Relaxed structures from a DFT study of P on In's site near the interface of Al2O3 on In-terminated InP(001)

They can include metastable forms and reference structures, such as a clean host or a free molecule. Learned potentials proposed many of the starting structures, and made any amorphous part.

A periodic cell (Al58H2In55O98P49), relaxed in r2SCAN:
262
Lattice="11.8136 0 0 0 11.8136 0 0.3338 0.4991 31.6408" pbc="T T T"
In 6.471 5.708 0.014
In 0.484 0.148 0.065
O 7.899 10.872 0.075
In 9.004 3.064 0.161
In 2.752 3.323 0.208
In 11.5 6.324 0.161
In 6.075 0.068 0.399
In 8.932 9.261 0.893
In 2.938 9.134 1.026
P 4.51 4.78 1.535
P 7.406 1.807 1.697
P 10.29 4.682 1.698
P 1.531 1.748 1.812
P 1.352 7.444 1.84
P 7.317 7.523 1.752
P 10.636 10.82 1.858
P 4.561 10.695 2.037
In 5.892 3.318 3.139
In 8.967 0.356 3.207
In 11.834 3.244 3.191
In 3.072 6.116 3.21
In 8.85 6.145 3.251
In 0.047 9.156 3.311
In 2.98 0.392 3.382
In 5.988 9.04 3.363
P 10.366 1.834 4.748
P 1.551 4.68 4.688
P 7.371 4.699 4.728
P 10.357 7.643 4.714
P 7.504 10.631 4.686
P 4.533 1.848 4.751
P 4.421 7.642 4.772
P 1.549 10.623 4.78
In 6.007 0.302 6.17
In 11.85 0.317 6.194
In 3.009 3.267 6.239
In 8.881 3.278 6.221
In 0.084 6.196 6.159
In 5.947 6.193 6.228
In 8.935 9.161 6.211
In 3.006 9.171 6.26
P 1.521 1.781 7.689
P 7.434 1.786 7.7
P 4.468 4.751 7.726
P 10.393 4.758 7.655
P 1.507 7.691 7.686
P 7.427 7.702 7.674
P 10.397 10.648 7.691
P 4.51 10.669 7.669
In 11.841 3.27 9.148
In 8.946 6.253 9.139
In 3.023 0.319 9.158
In 8.931 0.324 9.167
In 5.964 3.276 9.184
In 3 6.257 9.179
In 5.957 9.184 9.155
In 11.86 9.171 9.18
P 4.481 1.8 10.646
P 1.473 4.798 10.602
P 7.469 4.792 10.615
P 7.452 10.643 10.617
P 1.533 10.66 10.636
P 10.386 1.806 10.66
P 4.475 7.739 10.659
P 10.385 7.707 10.676
In 2.963 3.337 12.034
In 6.023 0.333 12.084
In 11.874 0.31 12.131
In 8.922 3.333 12.126
In 6.022 6.289 12.101
In 8.903 9.195 12.141
In 11.858 6.232 12.172
In 2.973 9.196 12.15
P 1.487 1.9 13.534
P 4.53 4.751 13.458
P 7.434 1.856 13.571
P 4.49 10.72 13.56
P 10.357 10.68 13.607
P 10.394 4.752 13.676
P 1.501 7.733 13.659
P 7.435 7.758 13.671
In 3.244 0.674 14.92
In 3.112 6.213 14.933
In 9.032 0.531 15.048
In 5.619 3.002 15.018
In 11.715 9.139 15.149
In 5.947 9.319 15.091
In 11.796 3.2 15.182
In 8.899 6.218 15.156
P 1.515 10.887 16.268
P 1.957 4.423 16.385
P 7.274 4.555 16.489
P 4.557 7.676 16.49
P 7.432 10.963 16.5
P 10.497 7.507 16.722
P 10.551 1.634 16.757
In 3.299 2.482 17.505
In 2.95 9.276 17.524
In 8.847 9.126 17.627
In 8.887 3.119 17.912
In 6.318 6.441 17.895
P 4.596 0.31 18.15
In 1.566 5.788 18.382
O 1.549 7.826 18.363
O 7.181 8.179 18.523
In 0.819 11.849 18.516
P 6.76 11.845 18.459
O 1.601 1.947 18.8
O 7.781 1.201 18.977
O 4.388 3.221 19.14
H 9.28 3.992 19.344
O 2.255 10.191 19.389
O 8.552 10.138 19.485
O 3.329 5.919 19.681
O 4.131 0.446 19.779
O 0.751 4.585 19.906
O 6.007 5.813 19.916
Al 1.058 8.617 19.851
Al 6.905 9.264 19.926
Al 4.604 4.734 19.957
O 11.206 9.238 19.951
O 5.19 9.632 20.128
Al 1.132 2.87 20.215
O 11.563 11.675 20.256
Al 3.734 10.516 20.427
Al 10.045 10.63 20.368
Al 4.356 2.179 20.742
O 11.966 7.121 20.806
Al 7.927 1.329 20.917
O 6.236 2.087 20.995
O 11.4 2.443 20.958
O 2.376 8.361 21.101
O 2.589 2.881 21.245
Al 3.123 6.808 21.189
O 9.494 0.441 21.311
Al 0.46 5.527 21.366
O 7.192 8.154 21.357
O 4.761 3.947 21.546
Al 6.2 6.669 21.508
O 8.494 2.993 21.622
Al 10.882 8.371 21.58
Al 11.33 0.794 21.844
O 9.541 9.65 21.78
Al 6.675 3.587 22.049
Al 10.226 3.24 22.056
O 2.134 5.62 22.125
O 3.067 10.627 22.097
O 7.259 11.843 22.067
O 4.557 6.844 22.166
O 4.261 1.104 22.276
O 10.888 4.893 22.293
O 6.92 5.355 22.484
O 1.2 0.902 22.566
Al 3.029 4.031 22.601
O 9.789 7.362 22.613
Al 8.381 8.546 22.701
O 0.294 9.104 22.678
Al 2.095 9.224 22.678
Al 5.924 0.943 22.778
Al 8.914 11.401 22.984
Al 2.818 12.158 22.994
O 10.791 11.483 23.293
O 10.913 2.283 23.395
O 6.454 2.572 23.48
Al 10.215 5.974 23.593
O 1.536 3.717 23.745
O 2.81 8.042 23.812
O 4.105 4.692 23.859
O 8.414 9.931 23.916
Al 0.978 2.034 23.957
Al 3.738 6.5 23.979
O 7.513 7.622 24.012
Al 11.724 10.223 24.035
O 8.74 1.052 24.096
Al 7.259 5.905 24.172
O 1.711 10.273 24.329
O 8.922 5.104 24.386
O 2.764 1.261 24.52
O 6.085 12.169 24.542
O 11.657 6.322 24.574
Al 7.251 1.68 24.757
Al 1.108 5.059 24.886
O 5.187 6.739 24.937
Al 10.213 1.556 25.041
Al 2.323 8.905 25.299
Al 8.067 8.881 25.317
O 12.004 1.382 25.387
Al 4.986 4.63 25.407
O 6.748 4.718 25.373
O 2.554 5.883 25.401
O 10.909 9.504 25.417
O 6.259 9.492 25.593
O 9.351 7.525 25.757
Al 8.462 4.064 25.881
Al 11.28 7.718 25.884
O 10.139 3.249 25.952
Al 6.01 11.186 26.031
Al 3.654 1.407 26.055
O 4.565 2.986 26.121
Al 5.319 8.091 26.09
O 7.742 2.442 26.208
O 1.159 8.245 26.416
O 3.65 8.684 26.414
O 9.659 12.22 26.444
O 0.97 4.226 26.454
O 4.508 11.795 26.704
O 8.505 9.665 26.909
Al 10.184 10.471 26.884
Al 0.699 0.927 26.977
O 4.446 5.309 27.064
Al 11.337 3.533 27.233
Al 2.562 5.034 27.16
O 11.024 6.476 27.193
Al 9.258 6.594 27.25
O 12.006 11.127 27.227
O 2.336 1.414 27.282
O 6.496 7.413 27.28
O 8.595 4.989 27.422
O 6.878 12.03 27.377
Al 8.366 1.236 27.554
Al 2.529 8.03 27.799
Al 4.773 3.609 27.893
O 11.482 1.939 28.028
O 1.863 6.364 28.13
Al 5.498 6.291 28.32
Al 7.587 8.811 28.271
O 3.024 3.743 28.374
O 10.748 9.39 28.41
Al 5.337 12.112 28.509
O 4.84 2.023 28.595
Al 12.016 6.081 28.562
O 4.087 7.501 28.604
O 6.021 9.66 28.629
O 8.525 2.625 28.728
O 6.12 4.585 28.665
O 8.786 7.43 28.672
O 11.607 4.377 28.813
Al 0.348 10.332 28.771
Al 3.019 1.876 28.922
Al 7.851 4.206 28.907
O 1.934 9.48 28.883
O 9.179 12.07 28.99
O 3.635 11.901 29.305
Al 10.611 1.188 29.409
Al 5.119 8.535 29.598
Al 9.96 8.372 29.677
O 11.399 7.065 29.804
O 8.415 9.505 29.772
O 6.091 7.082 29.95
O 11.747 11.678 29.896
Al 2.967 10.478 29.98
Al 8.006 11.184 29.971
O 6.41 12.006 29.994
O 1.704 2.118 30.134
Al 0.54 3.465 30.167
O 8.117 4.812 30.602
O 10.882 2.453 30.72
O 4.128 9.368 30.736
H 4.273 3.004 30.86
O 1.258 4.727 31.167
O 10.384 8.481 31.415
O 2.089 10.854 31.446

A periodic cell (Al58H2In55O98P49, charge +1, net moment 1 μB), relaxed in r2SCAN:
262
Lattice="11.8136 0 0 0 11.8136 0 0.3338 0.4991 31.6408" pbc="T T T"
In 6.442 5.736 0.003
In 0.505 0.147 0.082
In 8.966 3.064 0.141
O 7.884 10.87 0.131
In 2.752 3.324 0.221
In 11.501 6.296 0.17
In 6.049 0.048 0.45
In 8.911 9.238 0.912
In 2.92 9.082 0.996
P 4.511 4.766 1.532
P 7.4 1.792 1.696
P 10.273 4.648 1.688
P 1.542 1.726 1.816
P 1.346 7.405 1.841
P 7.299 7.495 1.757
P 10.64 10.788 1.847
P 4.531 10.633 2.038
In 5.881 3.287 3.125
In 8.956 0.313 3.178
In 11.805 3.196 3.169
In 3.055 6.067 3.203
In 8.831 6.094 3.233
In 11.847 9.111 3.294
In 2.958 0.327 3.376
In 5.957 8.982 3.357
P 7.498 10.564 4.649
P 4.534 1.776 4.715
P 10.36 1.767 4.732
P 1.541 4.607 4.662
P 7.371 4.64 4.722
P 10.349 7.579 4.686
P 4.41 7.57 4.771
P 1.538 10.552 4.777
In 5.995 0.216 6.121
In 0.065 6.114 6.114
In 11.827 0.237 6.171
In 2.995 3.169 6.187
In 8.872 3.197 6.198
In 5.933 6.114 6.212
In 2.984 9.082 6.246
In 8.912 9.082 6.167
P 10.402 4.663 7.626
P 7.426 7.617 7.65
P 4.509 10.575 7.633
P 1.522 1.685 7.656
P 7.427 1.677 7.656
P 4.464 4.627 7.677
P 1.492 7.576 7.659
P 10.372 10.553 7.656
In 3.009 0.202 9.107
In 8.905 0.215 9.127
In 5.953 3.147 9.124
In 11.859 3.177 9.107
In 2.971 6.092 9.111
In 8.937 6.145 9.087
In 11.819 9.049 9.116
In 5.942 9.086 9.117
P 7.481 4.638 10.545
P 4.467 1.682 10.605
P 10.39 1.701 10.59
P 1.502 4.646 10.621
P 4.471 7.556 10.557
P 10.387 7.568 10.64
P 1.51 10.521 10.556
P 7.423 10.548 10.601
In 11.874 0.204 12.022
In 6 6.101 11.989
In 2.906 8.951 11.988
In 5.974 0.234 12.061
In 2.981 3.152 12.058
In 8.973 3.233 12.06
In 11.852 6.085 12.143
In 8.87 9.048 12.057
P 4.417 10.454 13.352
P 1.451 1.736 13.536
P 7.469 1.769 13.505
P 4.529 4.638 13.474
P 7.445 7.515 13.549
P 10.379 10.526 13.475
P 1.493 7.572 13.643
P 10.418 4.616 13.685
In 2.884 11.873 14.743
In 5.827 8.98 14.83
In 9.106 0.397 14.883
In 6.046 3.288 14.991
In 3.026 6.008 14.982
In 8.983 6.166 15.136
In 11.653 8.983 15.063
In 11.814 3.087 15.245
P 7.373 10.638 16.039
P 4.699 1.307 16.089
P 1.348 10.641 16.34
P 2.038 4.157 16.449
P 4.506 7.537 16.492
P 10.512 1.432 16.716
P 7.486 4.631 16.662
P 10.427 7.526 16.737
P 6.157 11.955 17.243
In 2.849 9.067 17.568
In 8.797 9.178 17.638
In 8.632 2.638 17.858
O 7.027 1.164 17.965
In 3.34 2.129 18.006
In 6.328 6.497 17.962
In 1.648 5.621 18.368
O 1.43 7.682 18.382
O 7.174 8.246 18.593
In 0.871 11.723 18.631
O 1.428 1.924 18.858
O 4.489 3.347 19.164
O 2.486 10.343 19.214
O 8.469 10.36 19.396
H 8.671 2.424 19.613
O 3.94 0.831 19.729
O 3.329 5.964 19.702
Al 0.813 8.356 19.861
O 11.117 9.264 19.922
Al 6.931 9.406 19.948
O 0.7 4.608 19.951
Al 4.626 4.815 20.026
O 6.024 5.898 19.97
O 5.347 10.097 20.004
Al 1.083 2.89 20.298
Al 3.839 10.939 20.263
O 11.525 11.695 20.314
Al 9.969 10.722 20.36
Al 4.435 2.237 20.764
O 11.764 7.109 20.852
O 6.341 2.264 20.978
O 2.22 8.365 21.002
O 11.347 2.517 21.051
Al 7.984 1.552 21.172
Al 3.066 6.868 21.196
O 2.579 2.972 21.253
O 9.473 0.537 21.364
Al 0.41 5.549 21.418
O 7.115 8.291 21.396
O 4.757 4.008 21.609
Al 6.177 6.77 21.552
Al 10.784 8.457 21.629
O 9.447 9.72 21.735
Al 11.317 0.848 21.888
O 8.513 3.161 21.901
O 3.052 10.716 21.948
O 2.087 5.681 22.131
O 4.514 6.924 22.141
Al 10.248 3.329 22.224
Al 6.644 3.705 22.161
O 7.267 11.993 22.187
O 4.3 1.15 22.312
O 10.87 4.979 22.408
O 1.196 0.976 22.578
Al 3.009 4.096 22.614
O 6.863 5.478 22.567
O 0.258 9.183 22.649
Al 2.079 9.316 22.554
O 9.724 7.465 22.672
Al 8.322 8.651 22.743
Al 5.897 0.974 22.936
Al 2.812 0.371 22.969
Al 8.908 11.51 23.064
O 10.778 11.54 23.302
O 10.946 2.339 23.497
O 6.402 2.63 23.558
Al 10.157 6.095 23.678
O 2.798 8.122 23.719
O 1.545 3.773 23.776
O 4.09 4.761 23.883
Al 1.006 2.079 24.007
Al 3.742 6.582 24.004
O 8.433 10.027 23.951
Al 11.738 10.294 24.029
O 7.509 7.741 24.067
O 8.754 1.155 24.172
O 1.738 10.365 24.242
Al 7.134 6.048 24.274
O 2.778 1.271 24.53
O 8.861 5.237 24.469
O 11.65 6.417 24.595
O 6.101 0.425 24.655
Al 7.256 1.768 24.839
Al 1.103 5.149 24.889
O 5.248 6.856 24.873
Al 10.232 1.649 25.125
Al 2.342 8.982 25.216
O 12.028 1.439 25.443
Al 4.971 4.547 25.398
O 6.709 4.751 25.405
O 2.546 5.997 25.384
Al 8.097 8.97 25.357
O 10.933 9.596 25.426
O 6.299 9.577 25.631
O 9.385 7.617 25.774
Al 8.453 4.155 25.914
Al 11.305 7.806 25.898
O 10.147 3.34 25.991
Al 3.65 1.394 26.083
O 4.57 2.958 26.14
Al 5.353 8.171 26.08
Al 6.037 11.238 26.13
O 7.752 2.53 26.282
O 3.671 8.759 26.33
O 1.192 8.341 26.369
O 9.673 0.489 26.506
O 0.988 4.306 26.459
O 4.516 11.816 26.779
O 8.538 9.749 26.942
Al 10.213 10.546 26.914
Al 0.713 0.986 27.031
O 4.45 5.327 27.005
Al 2.574 5.101 27.16
O 11.051 6.555 27.205
O 6.542 7.452 27.241
O 2.353 1.451 27.323
Al 11.362 3.607 27.258
Al 9.284 6.664 27.258
O 12.015 11.186 27.252
O 8.599 5.07 27.45
O 6.892 12.111 27.447
Al 8.379 1.311 27.623
Al 2.554 8.109 27.73
Al 4.774 3.651 27.903
O 11.496 2.012 28.061
O 1.888 6.448 28.107
Al 5.526 6.334 28.263
Al 7.631 8.873 28.295
O 3.032 3.807 28.378
O 10.776 9.436 28.432
O 4.13 7.565 28.5
O 4.851 2.086 28.64
O 6.122 4.635 28.64
Al 12.051 6.153 28.565
O 6.057 9.694 28.627
Al 5.346 12.182 28.571
O 8.812 7.489 28.686
O 8.54 2.699 28.786
O 11.637 4.451 28.831
O 1.974 9.538 28.844
Al 0.378 10.374 28.784
Al 7.85 4.275 28.921
Al 3.033 1.935 28.962
O 9.189 12.14 29.052
Al 10.637 1.237 29.44
O 3.651 11.964 29.366
Al 5.133 8.562 29.563
Al 9.992 8.41 29.701
O 11.454 7.135 29.814
O 8.449 9.559 29.798
O 6.08 7.101 29.921
O 11.775 11.725 29.904
Al 2.988 10.51 29.976
Al 8.023 11.23 30.02
O 6.417 12.035 30.041
O 1.706 2.172 30.153
Al 0.539 3.514 30.189
O 8.098 4.862 30.617
O 10.889 2.501 30.738
O 4.134 9.372 30.708
H 4.259 3.008 30.855
O 1.264 4.764 31.198
O 2.077 10.828 31.435
O 10.359 8.446 31.451

A periodic cell (Al58H2In55O98P49, charge +1, net moment 1 μB), relaxed in r2SCAN:
262
Lattice="11.8136 0 0 0 11.8136 0 0.3338 0.4991 31.6408" pbc="T T T"
In 6.476 5.703 0.01
In 0.483 0.144 0.059
O 7.9 10.873 0.075
In 9.007 3.061 0.161
In 2.751 3.321 0.203
In 11.503 6.321 0.162
In 6.075 0.069 0.394
In 8.934 9.261 0.889
In 2.938 9.135 1.026
P 4.507 4.786 1.529
P 7.4 1.812 1.695
P 10.286 4.686 1.699
P 7.313 7.529 1.748
P 1.524 1.752 1.808
P 1.347 7.451 1.843
P 10.632 10.826 1.855
P 4.555 10.706 2.035
In 5.89 3.33 3.129
In 8.963 0.365 3.197
In 11.832 3.253 3.183
In 3.07 6.124 3.201
In 8.847 6.155 3.244
In 0.044 9.167 3.305
In 2.972 0.402 3.376
In 5.985 9.051 3.351
P 10.356 1.85 4.742
P 4.523 1.867 4.742
P 1.543 4.697 4.684
P 7.364 4.717 4.727
P 10.348 7.66 4.711
P 7.496 10.646 4.681
P 4.413 7.658 4.765
P 1.537 10.638 4.782
In 5.997 0.324 6.147
In 0.079 6.217 6.146
In 11.834 0.336 6.185
In 3.006 3.29 6.225
In 8.878 3.299 6.21
In 5.941 6.219 6.217
In 2.999 9.185 6.248
In 8.929 9.182 6.199
P 1.512 1.807 7.675
P 7.415 1.814 7.686
P 4.456 4.785 7.721
P 10.386 4.785 7.652
P 1.496 7.712 7.685
P 7.415 7.735 7.674
P 4.499 10.696 7.655
P 10.376 10.675 7.694
In 3.004 0.339 9.13
In 11.849 3.305 9.126
In 8.939 6.287 9.121
In 5.951 9.231 9.14
In 8.893 0.349 9.151
In 5.959 3.314 9.159
In 2.992 6.287 9.173
In 11.852 9.201 9.164
P 4.468 1.831 10.617
P 10.378 1.83 10.619
P 1.485 4.814 10.614
P 7.454 4.831 10.61
P 1.523 10.692 10.63
P 7.406 10.702 10.645
P 10.369 7.749 10.666
P 4.449 7.807 10.652
In 2.943 3.296 12.027
In 6.015 6.377 12.048
In 11.843 0.334 12.095
In 5.932 0.373 12.103
In 8.958 3.374 12.064
In 11.858 6.273 12.135
In 8.88 9.239 12.118
In 2.975 9.274 12.168
P 4.476 4.836 13.418
P 1.424 1.92 13.524
P 7.473 1.865 13.54
P 10.374 4.818 13.645
P 1.49 7.775 13.634
P 10.338 10.711 13.596
P 7.411 7.817 13.669
P 4.413 10.83 13.657
In 6.189 3.626 14.748
In 3.064 6.275 14.953
In 2.941 0.598 15.077
In 9.074 0.569 15.072
In 8.958 6.345 15.126
In 11.66 9.121 15.113
In 5.934 9.392 15.091
In 11.784 3.29 15.151
P 1.382 10.785 16.35
P 1.955 4.461 16.366
P 4.561 7.714 16.469
P 7.481 10.983 16.503
P 7.459 4.704 16.605
P 10.613 1.677 16.739
P 10.522 7.526 16.741
In 3.245 2.421 17.438
In 2.917 9.231 17.547
In 8.875 9.135 17.653
In 6.268 6.514 17.919
In 9.008 3.099 17.99
P 4.715 12.07 18.174
In 1.566 5.761 18.392
O 1.536 7.802 18.384
O 7.191 8.213 18.53
P 6.849 11.85 18.454
In 0.85 11.786 18.604
O 1.615 1.903 18.799
O 7.853 1.196 18.993
O 4.348 3.186 19.091
H 9.267 4.032 19.405
O 2.285 10.182 19.402
O 8.56 10.152 19.501
O 3.334 5.904 19.666
O 4.171 0.43 19.757
O 0.748 4.557 19.902
Al 4.596 4.698 19.921
O 5.997 5.796 19.896
Al 1.038 8.565 19.88
O 11.202 9.225 19.958
Al 6.927 9.259 19.959
O 5.219 9.64 20.147
Al 1.138 2.841 20.215
O 11.576 11.652 20.315
Al 3.757 10.504 20.447
Al 10.054 10.623 20.406
Al 4.367 2.162 20.728
O 11.954 7.096 20.807
Al 7.936 1.317 20.946
O 6.248 2.079 20.964
O 11.4 2.425 20.951
O 2.375 8.333 21.103
O 2.594 2.854 21.24
Al 3.128 6.781 21.187
O 9.496 0.423 21.337
Al 0.457 5.5 21.368
O 7.2 8.123 21.359
O 4.763 3.925 21.514
Al 6.199 6.641 21.505
O 8.5 2.977 21.629
Al 10.873 8.348 21.596
O 9.535 9.622 21.788
Al 11.327 0.793 21.894
Al 6.672 3.564 22.043
Al 10.231 3.224 22.06
O 2.134 5.592 22.109
O 3.074 10.604 22.103
O 7.253 11.822 22.07
O 4.56 6.825 22.159
O 4.266 1.074 22.258
O 10.889 4.873 22.299
O 6.917 5.33 22.477
O 1.209 0.884 22.579
Al 3.026 4.008 22.597
O 9.787 7.337 22.621
Al 8.379 8.518 22.717
O 0.294 9.084 22.678
Al 2.096 9.202 22.685
Al 5.917 0.907 22.796
Al 8.91 11.383 23.009
Al 2.825 12.136 23
O 10.787 11.457 23.316
O 10.919 2.242 23.381
O 6.447 2.541 23.468
Al 10.213 5.952 23.606
O 1.537 3.698 23.742
O 4.113 4.668 23.845
O 2.811 8.016 23.811
O 8.408 9.908 23.923
Al 1.001 2.012 23.975
Al 3.74 6.476 23.984
O 7.509 7.598 24.016
Al 11.727 10.198 24.047
O 8.734 1.041 24.1
Al 7.25 5.881 24.173
O 1.716 10.248 24.328
O 8.915 5.08 24.384
O 2.776 1.245 24.522
O 6.083 12.146 24.55
O 11.659 6.3 24.577
Al 7.243 1.667 24.764
Al 1.109 5.039 24.89
O 5.192 6.713 24.933
Al 10.214 1.533 25.047
Al 2.327 8.879 25.302
Al 8.064 8.857 25.328
O 12.007 1.367 25.392
Al 4.981 4.608 25.407
O 6.744 4.687 25.367
O 2.562 5.857 25.395
O 10.908 9.48 25.424
O 6.257 9.469 25.592
O 9.349 7.501 25.757
O 10.141 3.232 25.944
Al 8.461 4.045 25.883
Al 11.281 7.697 25.891
Al 6.01 11.16 26.041
Al 3.657 1.387 26.066
O 4.564 2.966 26.121
Al 5.321 8.067 26.091
O 7.741 2.425 26.213
O 1.161 8.223 26.416
O 3.652 8.658 26.415
O 9.658 12.2 26.443
O 0.972 4.206 26.456
O 4.506 11.771 26.709
O 8.503 9.646 26.913
Al 10.182 10.452 26.891
Al 0.696 0.911 26.986
O 4.447 5.291 27.064
Al 11.334 3.518 27.233
Al 2.563 5.015 27.167
O 11.022 6.457 27.197
O 12.005 11.109 27.227
O 2.334 1.398 27.285
Al 9.256 6.577 27.255
O 6.498 7.392 27.28
O 8.594 4.97 27.421
O 6.877 12.013 27.378
Al 8.365 1.217 27.558
Al 2.529 8.012 27.804
Al 4.775 3.593 27.897
O 11.476 1.925 28.029
O 1.862 6.346 28.13
Al 5.5 6.275 28.323
Al 7.585 8.793 28.279
O 3.026 3.726 28.378
O 10.745 9.377 28.414
Al 5.335 12.093 28.513
O 4.84 2.005 28.593
Al 12.015 6.066 28.567
O 4.087 7.483 28.609
O 6.017 9.645 28.626
O 8.533 2.609 28.731
O 6.122 4.568 28.667
O 8.786 7.414 28.676
O 11.605 4.362 28.813
Al 0.345 10.319 28.775
Al 3.02 1.861 28.925
Al 7.853 4.189 28.909
O 1.932 9.465 28.884
O 9.177 12.051 28.988
O 3.632 11.888 29.308
Al 10.601 1.179 29.411
Al 5.116 8.523 29.6
Al 9.959 8.359 29.68
O 11.397 7.054 29.806
O 8.41 9.49 29.779
O 6.096 7.074 29.947
O 11.743 11.67 29.895
Al 2.963 10.465 29.98
Al 8.004 11.17 29.973
O 6.407 11.991 29.995
O 1.704 2.109 30.138
Al 0.538 3.456 30.169
O 8.119 4.803 30.601
O 10.88 2.444 30.724
O 4.125 9.357 30.738
H 4.277 2.998 30.864
O 1.255 4.721 31.165
O 10.387 8.475 31.418
O 2.084 10.846 31.444
